Relaxed structures from a DFT study of these cases:
- MoCl5 adsorbed on a full inhibitor layer of methanethiol (bound by MeSH → CH3S* + ½ H2; 8.1 per nm²) on bare W(110)
- the reaction [CH3S]* + MoCl5 → Cl* + [CH3S]MoCl4* at a full inhibitor layer of methanethiol (bound by MeSH → CH3S* + ½ H2; 8.1 per nm²) on bare W(110)
- MoCl5 adsorbed on a full inhibitor layer of methanethiol (bound by MeSH → CH3S* + ½ H2; 8.1 per nm²), less one molecule per cell, on bare W(110)
- the reaction MoCl5 → MoCl4* + Cl* at a full inhibitor layer of methanethiol (bound by MeSH → CH3S* + ½ H2; 8.1 per nm²), less one molecule per cell, on bare W(110)
- the reaction [CH3S]* + MoCl5 → Cl* + [CH3S]MoCl4 at a full inhibitor layer of methanethiol (bound by MeSH → CH3S* + ½ H2; 8.1 per nm²), less one molecule per cell, on bare W(110)

They can include metastable forms and reference structures, such as a clean host or a free molecule. Learned potentials proposed many of the starting structures, and made any amorphous part.

A slab (C12Cl5H36MoS12W84, net moment 2 μB), relaxed in r2SCAN+rVV10 with the first 42 atoms held:
150
Lattice="12.9382 0 0 -5.9863 11.47 0 0 0 30" pbc="T T F"
W 3.862 0.273 6
W 11.586 0.819 6
W 6.373 1.365 6
W 1.159 1.912 6
W 8.883 2.458 6
W 3.669 3.004 6
W -1.545 3.55 6
W 6.179 4.096 6
W 0.965 4.643 6
W 8.69 5.189 6
W 3.476 5.735 6
W -1.738 6.281 6
W 5.986 6.827 6
W 0.772 7.374 6
W 8.497 7.92 6
W 3.283 8.466 6
W -1.931 9.012 6
W 5.793 9.558 6
W 0.579 10.104 6
W -4.635 10.651 6
W 3.09 11.197 6
W 0 0 8.235
W 7.724 0.546 8.235
W 2.51 1.092 8.235
W 10.235 1.639 8.235
W 5.021 2.185 8.235
W -0.193 2.731 8.235
W 7.531 3.277 8.235
W 2.317 3.823 8.235
W 10.042 4.37 8.235
W 4.828 4.916 8.235
W -0.386 5.462 8.235
W 7.338 6.008 8.235
W 2.124 6.554 8.235
W -3.09 7.101 8.235
W 4.635 7.647 8.235
W -0.579 8.193 8.235
W 7.145 8.739 8.235
W 1.931 9.285 8.235
W -3.283 9.832 8.235
W 4.441 10.378 8.235
W -0.772 10.924 8.235
W 8.899 2.47 10.412
W 3.44 5.752 10.41
W 8.458 7.912 10.421
W -1.929 8.994 10.438
W 5.786 9.577 10.441
W -4.605 10.637 10.422
W 3.889 0.292 10.517
W 11.605 0.82 10.451
W 6.386 1.387 10.503
W 1.168 1.911 10.484
W 3.671 3.011 10.512
W -1.519 3.562 10.5
W 6.173 4.083 10.497
W 0.95 4.638 10.459
W 8.679 5.178 10.491
W -1.746 6.288 10.458
W 5.97 6.82 10.495
W 0.748 7.395 10.481
W 3.284 8.496 10.489
W 0.576 10.093 10.494
W 3.099 11.184 10.481
W 10.215 1.649 12.55
W 7.736 0.577 12.633
W 2.324 3.758 12.615
W 2.146 6.535 12.586
W -3.123 7.11 12.551
W 4.653 7.758 12.625
W 7.152 8.733 12.64
W -3.284 9.772 12.62
W -0.786 10.857 12.614
W -5.938 11.414 12.562
W 7.798 3.269 12.73
W 10.108 4.411 12.724
W 4.66 5.084 12.668
W 7.288 6 12.709
W -0.582 8.132 12.739
W 2.54 0.985 12.755
W -0.204 2.685 12.766
W -0.289 5.383 12.761
W 1.957 9.303 12.821
W 4.472 10.451 12.779
W 5.141 2.28 12.902
S 6.17 4.142 14.227
S 11.659 0.87 14.306
S 6.136 0.699 14.423
S 3.635 6.361 14.434
S -1.765 6.662 14.419
S 3.244 2.515 14.453
S 0.451 4.092 14.702
S 7.655 7.539 14.666
S 0.39 9.093 14.737
S -3.109 10.841 14.749
S 9.259 3.323 14.788
S 3.519 9.54 14.801
H 7.492 10.388 15.267
H 8.907 0.312 15.592
H 0.811 6.868 15.65
H 8.351 5.4 15.762
C -4.532 10.514 15.846
H 5.805 6.623 15.936
H 5.769 8.394 15.931
C 6.086 3.864 16.028
C 6.409 7.517 16.017
C 0.908 7.889 16.016
H -1.876 8.458 16.027
C 2.962 10.783 16.029
C 11.7 0.877 16.137
H -1.514 3.62 16.077
C 8.988 4.59 16.109
C -2.126 7.4 16.086
C 5.929 0.594 16.239
H 1.664 2.126 16.166
C 2.742 2.258 16.196
H 6.807 3.083 16.246
H 5.08 3.521 16.247
C 3.449 6.024 16.245
H -3.194 7.272 16.233
H 1.947 8.107 16.241
C -0.54 4.061 16.257
H 9.959 4.993 16.375
H 2.46 5.592 16.38
H -4.313 9.582 16.372
H 1.974 10.474 16.36
H 5.104 1.231 16.53
H -0.31 1.335 16.465
H 10.838 1.44 16.488
H -0.287 11.027 16.471
H 5.684 11.316 16.477
H 3.2 1.359 16.6
H 6.331 4.771 16.572
H -0.629 5.082 16.621
H 4.215 5.329 16.564
H -4.62 11.336 16.556
H 6.854 0.911 16.715
H 2.987 3.139 16.787
H 3.554 6.962 16.786
H -1.565 6.896 16.867
H 0.302 8.062 16.904
H 3.65 10.745 16.873
H 0.016 3.472 16.988
H 8.572 4.1 16.987
H 6.957 7.536 16.961
Cl -2.305 10.556 18.299
Cl 6.333 9.903 18.541
Cl -4.07 7.872 18.921
Cl 1.198 1.14 18.995
Mo -4.414 10.233 19.198
Cl -4.289 10.229 21.419

A slab (C12Cl5H36MoS12W84, net moment 2 μB), relaxed in r2SCAN+rVV10 with the first 42 atoms held:
150
Lattice="12.9382 0 0 -5.9863 11.47 0 0 0 30" pbc="T T F"
W 3.862 0.273 6
W 11.586 0.819 6
W 6.373 1.365 6
W 1.159 1.912 6
W 8.883 2.458 6
W 3.669 3.004 6
W -1.545 3.55 6
W 6.179 4.096 6
W 0.965 4.643 6
W 8.69 5.189 6
W 3.476 5.735 6
W -1.738 6.281 6
W 5.986 6.827 6
W 0.772 7.374 6
W 8.497 7.92 6
W 3.283 8.466 6
W -1.931 9.012 6
W 5.793 9.558 6
W 0.579 10.104 6
W -4.635 10.651 6
W 3.09 11.197 6
W 0 0 8.235
W 7.724 0.546 8.235
W 2.51 1.092 8.235
W 10.235 1.639 8.235
W 5.021 2.185 8.235
W -0.193 2.731 8.235
W 7.531 3.277 8.235
W 2.317 3.823 8.235
W 10.042 4.37 8.235
W 4.828 4.916 8.235
W -0.386 5.462 8.235
W 7.338 6.008 8.235
W 2.124 6.554 8.235
W -3.09 7.101 8.235
W 4.635 7.647 8.235
W -0.579 8.193 8.235
W 7.145 8.739 8.235
W 1.931 9.285 8.235
W -3.283 9.832 8.235
W 4.441 10.378 8.235
W -0.772 10.924 8.235
W 8.918 2.453 10.419
W 0.968 4.635 10.427
W 3.442 5.752 10.412
W 8.455 7.928 10.413
W 5.774 9.584 10.43
W -4.603 10.643 10.414
W 3.888 0.293 10.509
W 11.603 0.814 10.456
W 6.391 1.378 10.492
W 1.167 1.909 10.469
W 3.683 3.001 10.492
W -1.526 3.552 10.538
W 6.169 4.082 10.488
W 8.692 5.198 10.518
W -1.737 6.286 10.481
W 5.962 6.821 10.48
W 0.749 7.387 10.501
W 3.276 8.504 10.48
W -1.94 8.982 10.464
W 0.569 10.089 10.488
W 3.099 11.192 10.509
W -5.915 11.418 12.546
W 7.689 0.536 12.64
W 7.792 3.242 12.649
W 2.324 3.743 12.568
W 2.179 6.562 12.618
W 4.649 7.774 12.618
W 7.102 8.756 12.589
W -3.289 9.839 12.632
W -0.786 10.867 12.616
W 10.153 1.709 12.742
W -0.192 2.639 12.742
W 10.168 4.524 12.711
W 4.631 5.087 12.669
W 7.238 5.953 12.684
W -3.309 7.235 12.677
W -0.63 8.11 12.726
W 2.544 1.008 12.751
W -0.099 5.304 12.771
W 1.919 9.285 12.835
W 4.434 10.461 12.77
W 5.143 2.271 12.887
S 6.202 4.164 14.161
S -1.727 6.39 14.165
S 11.671 0.674 14.321
S 3.253 2.568 14.419
S 3.728 6.413 14.448
S 7.937 7.504 14.443
S 6.113 0.7 14.465
S 9.303 3.119 14.499
S 0.431 3.974 14.74
S 0.333 9 14.76
S 3.474 9.536 14.796
S -3.005 10.899 14.756
H -5.236 10.236 15.496
H 8.804 0.265 15.615
H 0.926 6.775 15.637
H -1.711 4.219 15.868
C -2.028 6.702 15.938
C 6.038 3.978 15.954
H -2.226 7.771 16.007
C 0.903 7.795 16.022
C -4.319 10.56 15.986
C 2.847 10.731 16.035
C 11.692 0.481 16.138
H 1.693 2.144 16.126
C 2.749 2.393 16.158
H 6.496 3.037 16.233
C -0.714 3.923 16.167
H 4.977 3.953 16.177
H -2.898 6.118 16.222
C 7.582 7.213 16.226
C 5.801 0.564 16.28
C 9.069 2.978 16.33
C 3.882 6.478 16.275
H 1.905 8.092 16.314
H 1.841 10.407 16.293
H 5.68 10.882 16.34
H 6.505 7.313 16.351
H -0.325 0.915 16.512
H 8.387 2.153 16.522
H 6.512 4.803 16.476
H 7.918 6.218 16.509
H -1.168 6.416 16.529
H -0.649 11.066 16.457
H 10.827 0.975 16.565
H 5.145 1.373 16.579
H 3.307 1.595 16.639
H -0.715 2.908 16.552
H 4.827 6.034 16.561
H 3.858 7.528 16.561
H -3.93 9.767 16.625
H -4.475 11.439 16.608
H 2.874 3.35 16.663
H 8.648 3.913 16.691
H 3.056 5.929 16.731
H 6.749 0.644 16.807
H 10.026 2.805 16.811
H 8.099 7.962 16.821
H -0.296 4.562 16.945
H 0.253 7.881 16.892
H 3.478 10.679 16.921
Cl 1.558 5.137 18.593
Cl 0.824 1.926 18.851
Cl 4.532 3.738 18.896
Mo 2.485 3.208 19.806
Cl 3.411 1.278 20.746
Cl 2.017 4.2 21.752

A slab (C12Cl5H36MoS12W84, net moment 2 μB), relaxed in r2SCAN+rVV10 with the first 42 atoms held:
150
Lattice="12.9382 0 0 -5.9863 11.47 0 0 0 30" pbc="T T F"
W 3.862 0.273 6
W 11.586 0.819 6
W 6.373 1.365 6
W 1.159 1.912 6
W 8.883 2.458 6
W 3.669 3.004 6
W -1.545 3.55 6
W 6.179 4.096 6
W 0.965 4.643 6
W 8.69 5.189 6
W 3.476 5.735 6
W -1.738 6.281 6
W 5.986 6.827 6
W 0.772 7.374 6
W 8.497 7.92 6
W 3.283 8.466 6
W -1.931 9.012 6
W 5.793 9.558 6
W 0.579 10.104 6
W -4.635 10.651 6
W 3.09 11.197 6
W 0 0 8.235
W 7.724 0.546 8.235
W 2.51 1.092 8.235
W 10.235 1.639 8.235
W 5.021 2.185 8.235
W -0.193 2.731 8.235
W 7.531 3.277 8.235
W 2.317 3.823 8.235
W 10.042 4.37 8.235
W 4.828 4.916 8.235
W -0.386 5.462 8.235
W 7.338 6.008 8.235
W 2.124 6.554 8.235
W -3.09 7.101 8.235
W 4.635 7.647 8.235
W -0.579 8.193 8.235
W 7.145 8.739 8.235
W 1.931 9.285 8.235
W -3.283 9.832 8.235
W 4.441 10.378 8.235
W -0.772 10.924 8.235
W 8.913 2.455 10.416
W 0.964 4.635 10.439
W 3.439 5.753 10.418
W 8.454 7.931 10.405
W 5.784 9.58 10.437
W -4.598 10.644 10.407
W 3.888 0.297 10.512
W 11.606 0.813 10.458
W 6.389 1.378 10.494
W 1.167 1.912 10.478
W 3.683 3.001 10.494
W -1.528 3.553 10.544
W 6.162 4.08 10.483
W 8.687 5.195 10.51
W -1.739 6.287 10.488
W 5.964 6.817 10.474
W 0.754 7.383 10.512
W 3.279 8.505 10.479
W -1.934 8.982 10.454
W 0.568 10.087 10.488
W 3.098 11.193 10.508
W -5.903 11.4 12.539
W 7.679 0.538 12.64
W 2.332 3.748 12.571
W 7.251 5.955 12.647
W 2.179 6.567 12.629
W -3.304 7.237 12.641
W 4.656 7.773 12.61
W 7.132 8.735 12.577
W -3.282 9.837 12.617
W -0.791 10.861 12.617
W 10.122 1.714 12.727
W -0.205 2.632 12.75
W 7.784 3.249 12.656
W 10.159 4.54 12.713
W 4.645 5.095 12.673
W -0.631 8.104 12.729
W 2.533 1.007 12.77
W -0.1 5.302 12.797
W 1.923 9.286 12.827
W 4.446 10.463 12.764
W 5.125 2.279 12.907
S 6.186 4.135 14.17
S -1.756 6.411 14.188
S 11.673 0.712 14.282
S 3.254 2.573 14.433
S 6.091 0.684 14.469
S 9.305 3.122 14.491
S 3.791 6.439 14.475
Cl 7.87 7.364 14.635
S 0.413 3.953 14.777
S 0.363 8.962 14.759
S 3.466 9.577 14.78
S -3.095 10.857 14.766
H 7.556 10.256 15.344
H 8.77 0.315 15.547
H 0.916 6.725 15.624
C -2.11 6.825 15.933
H -2.271 7.901 15.95
C -4.455 10.406 15.895
C 6.077 4.114 15.974
H -1.72 4.281 15.972
C 0.94 7.744 16.011
C 2.884 10.805 16.008
C 11.769 0.603 16.098
C 2.985 2.53 16.247
C -0.701 4.029 16.242
H 5.037 4.286 16.225
H -3.015 6.3 16.23
C 4.326 6.736 16.217
C 5.723 0.435 16.252
C 9.036 2.949 16.3
H 6.394 3.133 16.312
H 5.411 6.674 16.253
H 1.963 8.009 16.269
H 4.666 0.627 16.394
H -0.228 1.059 16.392
H 6.705 4.893 16.401
H -4.161 9.482 16.391
H 1.919 10.459 16.371
H 5.784 11.018 16.366
H 10.92 1.116 16.535
H 2.358 1.671 16.476
H 8.352 2.119 16.46
H 2.475 3.459 16.499
H 4.016 7.746 16.469
H -0.071 10.856 16.462
H -1.28 6.547 16.567
H -0.666 3.065 16.742
H 8.621 3.881 16.671
H -4.559 11.166 16.668
H 3.936 2.456 16.764
H 9.983 2.765 16.797
H 3.589 10.817 16.835
H 6.35 1.083 16.862
H -0.29 4.776 16.919
H 3.862 6.008 16.88
H 0.307 7.861 16.891
Cl 8.241 5.827 18.063
H 4.214 8.956 18.455
S 6.566 9.557 18.614
Cl -3.242 8.697 18.753
H 4.491 10.639 19.006
C 4.812 9.6 19.097
Mo 7.599 7.668 19.357
Cl 5.501 6.552 19.646
H 4.701 9.271 20.127
Cl 8.035 7.772 21.565

A slab (C11ClH33S11W84), relaxed in r2SCAN+rVV10 with the first 42 atoms held:
140
Lattice="12.9382 0 0 -5.9863 11.47 0 0 0 30" pbc="T T F"
W 3.862 0.273 6
W 11.586 0.819 6
W 6.373 1.365 6
W 1.159 1.912 6
W 8.883 2.458 6
W 3.669 3.004 6
W -1.545 3.55 6
W 6.179 4.096 6
W 0.965 4.643 6
W 8.69 5.189 6
W 3.476 5.735 6
W -1.738 6.281 6
W 5.986 6.827 6
W 0.772 7.374 6
W 8.497 7.92 6
W 3.283 8.466 6
W -1.931 9.012 6
W 5.793 9.558 6
W 0.579 10.104 6
W -4.635 10.651 6
W 3.09 11.197 6
W 0 0 8.235
W 7.724 0.546 8.235
W 2.51 1.092 8.235
W 10.235 1.639 8.235
W 5.021 2.185 8.235
W -0.193 2.731 8.235
W 7.531 3.277 8.235
W 2.317 3.823 8.235
W 10.042 4.37 8.235
W 4.828 4.916 8.235
W -0.386 5.462 8.235
W 7.338 6.008 8.235
W 2.124 6.554 8.235
W -3.09 7.101 8.235
W 4.635 7.647 8.235
W -0.579 8.193 8.235
W 7.145 8.739 8.235
W 1.931 9.285 8.235
W -3.283 9.832 8.235
W 4.441 10.378 8.235
W -0.772 10.924 8.235
W 8.907 2.455 10.418
W 3.437 5.755 10.409
W 8.447 7.927 10.406
W -1.924 8.999 10.436
W -4.596 10.637 10.416
W 3.888 0.297 10.514
W 11.606 0.815 10.467
W 6.385 1.383 10.493
W 1.166 1.908 10.486
W 3.676 3.005 10.496
W -1.535 3.547 10.542
W 6.166 4.087 10.493
W 0.951 4.633 10.454
W 8.685 5.175 10.495
W -1.739 6.286 10.459
W 5.969 6.815 10.483
W 0.754 7.396 10.496
W 3.281 8.505 10.487
W 5.795 9.575 10.454
W 0.573 10.088 10.49
W 3.103 11.192 10.506
W -3.157 7.163 12.508
W -5.894 11.393 12.546
W 7.681 0.536 12.633
W 2.33 3.746 12.579
W 2.159 6.543 12.607
W 4.647 7.783 12.606
W 7.152 8.72 12.635
W -3.289 9.778 12.627
W -0.795 10.856 12.608
W 10.104 1.724 12.71
W 7.788 3.263 12.663
W 4.637 5.095 12.656
W -0.196 5.362 12.743
W 7.283 6.008 12.675
W 2.542 0.989 12.773
W -0.211 2.656 12.769
W 10.141 4.547 12.773
W -0.595 8.116 12.752
W 1.924 9.303 12.842
W 4.451 10.467 12.77
W 5.121 2.283 12.918
S 6.17 4.146 14.151
S 11.696 0.769 14.269
S -1.851 6.465 14.31
S 3.733 6.441 14.426
S 6.094 0.689 14.451
S 3.231 2.553 14.458
S 9.29 3.106 14.527
S 0.414 4.056 14.735
S 0.343 9.014 14.793
S 3.49 9.575 14.809
S -3.071 10.811 14.777
Cl 7.174 7.419 14.856
H 7.55 10.314 15.347
H 1.079 6.79 15.542
H 8.822 0.332 15.581
H -1.721 4.342 15.926
C -4.46 10.414 15.908
C 6.097 4.164 15.961
H -3.466 6.802 16.033
C -2.398 7.011 15.997
C 0.846 7.742 16.021
H -2.217 8.086 16.021
C 2.876 10.808 16.026
C 11.743 0.659 16.097
C 2.807 2.294 16.225
C -0.693 4.152 16.213
H 5.047 4.235 16.227
C 3.983 6.589 16.243
C 5.798 0.631 16.274
H 1.725 2.408 16.275
H 6.521 3.236 16.325
H 6.649 5.028 16.327
H 1.877 10.486 16.311
H -0.256 1.102 16.417
C 9.074 3.097 16.375
H 5.05 6.529 16.434
H -4.234 9.457 16.379
H 5.721 11.075 16.361
H 10.89 1.19 16.503
H 3.11 1.293 16.516
H 5.142 1.455 16.533
H 3.62 7.573 16.529
H 1.719 8.128 16.544
H -0.657 11.142 16.488
H 8.374 2.304 16.633
H 8.691 4.072 16.67
H 3.421 5.798 16.74
H 0.031 7.634 16.736
H -4.537 11.188 16.674
H 6.752 0.725 16.788
H 3.286 3.06 16.835
H -0.615 3.216 16.766
H -0.312 4.962 16.836
H -1.85 6.487 16.776
H 10.033 2.924 16.853
H 3.531 10.786 16.898

A slab (C11Cl5H33MoS11W84, net moment 2 μB), relaxed in r2SCAN+rVV10 with the first 42 atoms held:
145
Lattice="12.9382 0 0 -5.9863 11.47 0 0 0 27.5" pbc="T T F"
W 3.862 0.273 6
W 11.586 0.819 6
W 6.373 1.365 6
W 1.159 1.912 6
W 8.883 2.458 6
W 3.669 3.004 6
W -1.545 3.55 6
W 6.179 4.096 6
W 0.965 4.643 6
W 8.69 5.189 6
W 3.476 5.735 6
W -1.738 6.281 6
W 5.986 6.827 6
W 0.772 7.374 6
W 8.497 7.92 6
W 3.283 8.466 6
W -1.931 9.012 6
W 5.793 9.558 6
W 0.579 10.104 6
W -4.635 10.651 6
W 3.09 11.197 6
W 0 0 8.235
W 7.724 0.546 8.235
W 2.51 1.092 8.235
W 10.235 1.639 8.235
W 5.021 2.185 8.235
W -0.193 2.731 8.235
W 7.531 3.277 8.235
W 2.317 3.823 8.235
W 10.042 4.37 8.235
W 4.828 4.916 8.235
W -0.386 5.462 8.235
W 7.338 6.008 8.235
W 2.124 6.554 8.235
W -3.09 7.101 8.235
W 4.635 7.647 8.235
W -0.579 8.193 8.235
W 7.145 8.739 8.235
W 1.931 9.285 8.235
W -3.283 9.832 8.235
W 4.441 10.378 8.235
W -0.772 10.924 8.235
W 11.588 0.81 10.441
W 6.38 1.367 10.449
W 0.986 4.623 10.448
W -1.724 6.274 10.432
W 8.488 7.933 10.432
W 5.77 9.577 10.429
W -4.614 10.653 10.447
W 3.856 0.263 10.509
W 1.167 1.923 10.463
W 8.889 2.459 10.499
W 3.661 3.029 10.457
W -1.554 3.549 10.464
W 6.205 4.1 10.491
W 3.468 5.724 10.46
W 5.973 6.804 10.504
W 0.769 7.402 10.461
W 3.294 8.476 10.483
W -1.939 9.015 10.516
W 0.565 10.093 10.469
W 3.099 11.162 10.456
W 8.68 5.174 10.56
W 7.693 0.488 12.549
W 7.086 8.798 12.53
W 12.909 0.027 12.612
W 10.202 1.642 12.622
W 4.989 2.218 12.553
W -0.185 2.702 12.632
W -0.344 5.47 12.553
W 2.123 6.521 12.586
W 4.636 7.693 12.617
W 2.511 1.074 12.666
W 10.11 4.383 12.74
W 7.377 6.139 12.723
W -3.002 7.076 12.711
W -0.543 8.178 12.699
W -3.339 9.753 12.738
W 2.288 3.782 12.805
W 4.844 4.904 12.774
W 1.922 9.257 12.812
W 4.452 10.421 12.772
W -0.805 10.986 12.752
W 7.494 3.158 13.013
S 8.454 8.03 14.314
S 6.361 1.333 14.362
S 3.18 5.422 14.437
S -1.773 5.891 14.405
S 9.43 2.887 14.493
S 6.548 4.785 14.466
S -2.543 11.167 14.491
S 3.572 9.108 14.608
S 11.728 0.075 14.696
S 0.733 3.372 14.781
S 0.37 8.986 14.802
H 1.316 1.106 15.453
H 0.657 6.664 15.496
H 6.059 9.345 15.716
H 2.971 11.138 15.732
H 7.513 10.371 15.776
C 0.915 7.628 15.93
C 6.435 10.348 15.91
C 1.213 2.057 15.967
H 1.993 7.681 16.068
C 8.505 7.712 16.107
C 3.206 10.142 16.103
C 6.346 1.155 16.204
C 3.143 5.094 16.241
C -1.841 5.782 16.236
H 8.341 6.649 16.24
C 9.842 2.749 16.271
C 6.42 4.778 16.269
C -2.604 10.671 16.268
H 6.376 0.088 16.42
H 2.155 2.342 16.435
H 10.911 2.937 16.359
H 3.63 4.137 16.413
H -1.892 9.854 16.388
H 2.096 5.047 16.537
H -1.071 5.066 16.521
H -3.463 8.006 16.494
H 5.431 1.608 16.582
H 7.219 1.664 16.61
H 9.627 1.723 16.567
H 5.817 3.927 16.571
H -2.825 5.46 16.557
H 5.948 5.704 16.589
H -1.615 6.765 16.64
H 7.721 8.285 16.594
H 2.351 9.705 16.614
H -3.608 10.362 16.551
H 0.433 1.991 16.727
H 7.417 4.694 16.698
H 3.664 5.896 16.761
H 4.071 10.139 16.762
H 3.682 0.058 16.867
H 9.262 3.454 16.864
H 0.417 7.776 16.89
H 6.185 10.657 16.925
Cl 5.124 7.787 17.912
Cl 8.607 5.889 18.954
Cl 7.827 9.086 19.213
Cl 5.501 4.909 19.421
Mo 6.658 7.004 19.449
Cl 6.222 7.356 21.609

A slab (C11Cl5H33MoS11W84, net moment 2 μB), relaxed in r2SCAN+rVV10 with the first 42 atoms held:
145
Lattice="12.9382 0 0 -5.9863 11.47 0 0 0 27.5" pbc="T T F"
W 3.862 0.273 6
W 11.586 0.819 6
W 6.373 1.365 6
W 1.159 1.912 6
W 8.883 2.458 6
W 3.669 3.004 6
W -1.545 3.55 6
W 6.179 4.096 6
W 0.965 4.643 6
W 8.69 5.189 6
W 3.476 5.735 6
W -1.738 6.281 6
W 5.986 6.827 6
W 0.772 7.374 6
W 8.497 7.92 6
W 3.283 8.466 6
W -1.931 9.012 6
W 5.793 9.558 6
W 0.579 10.104 6
W -4.635 10.651 6
W 3.09 11.197 6
W 0 0 8.235
W 7.724 0.546 8.235
W 2.51 1.092 8.235
W 10.235 1.639 8.235
W 5.021 2.185 8.235
W -0.193 2.731 8.235
W 7.531 3.277 8.235
W 2.317 3.823 8.235
W 10.042 4.37 8.235
W 4.828 4.916 8.235
W -0.386 5.462 8.235
W 7.338 6.008 8.235
W 2.124 6.554 8.235
W -3.09 7.101 8.235
W 4.635 7.647 8.235
W -0.579 8.193 8.235
W 7.145 8.739 8.235
W 1.931 9.285 8.235
W -3.283 9.832 8.235
W 4.441 10.378 8.235
W -0.772 10.924 8.235
W 11.587 0.81 10.441
W 6.38 1.367 10.448
W 0.987 4.623 10.448
W -1.723 6.274 10.431
W 8.488 7.933 10.432
W 5.77 9.577 10.429
W -4.613 10.654 10.448
W 3.856 0.263 10.509
W 1.167 1.922 10.462
W 8.888 2.459 10.498
W 3.661 3.029 10.456
W -1.554 3.549 10.464
W 6.204 4.1 10.492
W 3.468 5.724 10.459
W 5.973 6.804 10.504
W 0.77 7.402 10.461
W 3.294 8.475 10.482
W -1.939 9.015 10.515
W 0.565 10.092 10.468
W 3.098 11.163 10.455
W 8.681 5.174 10.562
W 7.693 0.487 12.547
W 7.086 8.798 12.528
W 12.908 0.028 12.614
W 10.201 1.642 12.621
W 4.989 2.22 12.553
W -0.186 2.7 12.632
W -0.346 5.47 12.551
W 2.125 6.521 12.586
W 4.636 7.692 12.616
W 2.51 1.074 12.666
W 10.11 4.382 12.74
W 7.377 6.14 12.725
W -2.997 7.075 12.71
W -0.541 8.179 12.699
W -3.342 9.75 12.741
W 2.287 3.781 12.803
W 4.839 4.908 12.773
W 1.921 9.259 12.811
W 4.452 10.422 12.77
W -0.806 10.984 12.752
W 7.497 3.157 13.01
S 8.453 8.02 14.311
S 6.358 1.331 14.359
S 3.177 5.416 14.44
S -1.77 5.892 14.404
S 9.434 2.885 14.496
S 6.547 4.782 14.463
S -2.544 11.167 14.489
S 3.572 9.105 14.606
S 11.73 0.064 14.7
S 0.731 3.369 14.78
S 0.369 8.988 14.804
H 1.286 1.096 15.453
H 0.654 6.665 15.495
H 6.036 9.333 15.726
H 2.946 11.126 15.732
H 7.508 10.331 15.761
C 0.916 7.628 15.929
C 6.432 10.33 15.909
C 1.219 2.053 15.962
H 1.996 7.677 16.061
C 8.494 7.693 16.102
C 3.21 10.137 16.103
C 6.353 1.153 16.2
C 3.141 5.086 16.243
C -1.833 5.791 16.235
H 8.398 6.62 16.225
C 9.851 2.747 16.274
C 6.421 4.781 16.265
C -2.605 10.678 16.268
H 6.374 0.085 16.415
H 2.181 2.32 16.4
H 10.919 2.942 16.36
H 3.628 4.128 16.413
H -1.901 9.854 16.39
H 2.095 5.038 16.54
H -1.044 5.097 16.523
H -3.504 8.047 16.514
H 5.444 1.613 16.585
H 7.233 1.653 16.599
H 9.644 1.719 16.568
H 5.817 3.931 16.571
H -2.807 5.443 16.561
H 5.949 5.708 16.582
H -1.635 6.783 16.634
H 7.664 8.21 16.575
H 2.376 9.683 16.633
H -3.612 10.382 16.554
H 0.461 2.01 16.747
H 7.417 4.698 16.695
H 4.085 10.159 16.746
H 3.664 5.887 16.764
H 3.692 0.065 16.863
H 9.268 3.447 16.87
H 0.424 7.776 16.892
H 6.203 10.648 16.927
Cl 5.11 7.775 17.925
Cl 8.596 5.865 18.95
Cl 7.825 9.062 19.213
Cl 5.486 4.893 19.422
Mo 6.651 6.983 19.452
Cl 6.221 7.333 21.613
